Relaxed structures from a DFT study of perovskite SrTiO3 with 1 Zr for Ti in 4 formula units; (001) film at +1% biaxial strain

They can include metastable forms, forms that only their symmetry keeps from distorting, and reference structures, such as a clean host or a free molecule. Many lattices were held, and may come from another functional. Learned potentials proposed many of the starting structures, and made any amorphous part.

A crystal, started in the perovskite structure (12 O, 4 Sr, 3 Ti and 1 Zr atoms), relaxed in PBEsol while clamped as a (001) film:
20
Lattice="3.9867 3.9867 0 3.9867 -3.9867 0 0.0092 -0.0051 -7.8603" pbc="T T T"
O 6.301 -0.059 -6.073
O 3.969 1.718 -6.088
Ti 5.989 -1.956 -6.019
Zr 2.004 -1.962 -5.938
O 4.094 -1.728 -5.728
O 1.778 0.068 -5.744
Sr 3.945 -3.885 -3.946
Sr 3.924 0.105 -3.949
O 5.88 1.785 -3.884
O 2.244 2.135 -3.917
O 4.06 -1.996 -2.166
Ti 5.926 -1.874 -2.079
O 2.049 -0.012 -2.133
Ti 1.925 -1.882 -2.008
O 6.004 -0.017 -1.831
O 4.051 2.024 -1.813
Sr 3.984 -3.918 -0.133
O 2.256 -1.855 -0.106
Sr 3.981 0.032 -0.135
O 1.857 1.851 -0.023

A crystal, started in the perovskite structure (12 O, 4 Sr, 3 Ti and 1 Zr atoms), relaxed in r2SCAN+rVV10 while clamped as a (001) film:
20
Lattice="3.9924 3.9924 0 3.9924 -3.9924 0 0.0116 -0.0077 -7.8801" pbc="T T T"
O 6.305 -0.058 -6.07
O 3.972 1.728 -6.087
Zr 2.013 -1.968 -5.952
Ti 6.003 -1.964 -6.03
O 4.099 -1.724 -5.769
O 1.775 0.071 -5.788
Sr 3.962 -3.907 -3.949
Sr 3.949 0.091 -3.95
O 5.901 1.82 -3.895
O 2.22 2.121 -3.928
O 4.065 -2.004 -2.153
Ti 5.938 -1.884 -2.08
O 2.056 -0.012 -2.122
Ti 1.934 -1.89 -2.011
O 6.007 -0.017 -1.862
O 4.057 2.032 -1.84
Sr 3.996 -3.931 -0.127
O 2.231 -1.872 -0.108
Sr 3.991 0.028 -0.128
O 1.877 1.876 -0.025

A crystal, started in the perovskite structure (12 O, 4 Sr, 3 Ti and 1 Zr atoms), relaxed in LDA while clamped as a (001) film:
20
Lattice="3.9473 3.9473 0 3.9473 -3.9473 0 0.0219 -0.0169 -7.7878" pbc="T T T"
O 6.277 -0.065 -6.016
O 3.934 1.665 -6.041
Zr 1.996 -1.954 -5.884
Ti 5.943 -1.947 -5.948
O 4.061 -1.686 -5.672
O 1.735 0.064 -5.699
Sr 3.914 -3.857 -3.899
Sr 3.896 0.095 -3.899
O 5.818 1.763 -3.85
O 2.23 2.105 -3.892
O 4.012 -1.972 -2.156
O 2.026 -0.004 -2.112
Ti 1.92 -1.879 -1.988
Ti 5.88 -1.872 -2.047
O 5.947 -0.009 -1.823
O 4.005 2.002 -1.795
Sr 3.955 -3.887 -0.131
O 2.243 -1.837 -0.108
Sr 3.954 0.019 -0.134
O 5.774 -2.103 -0.032
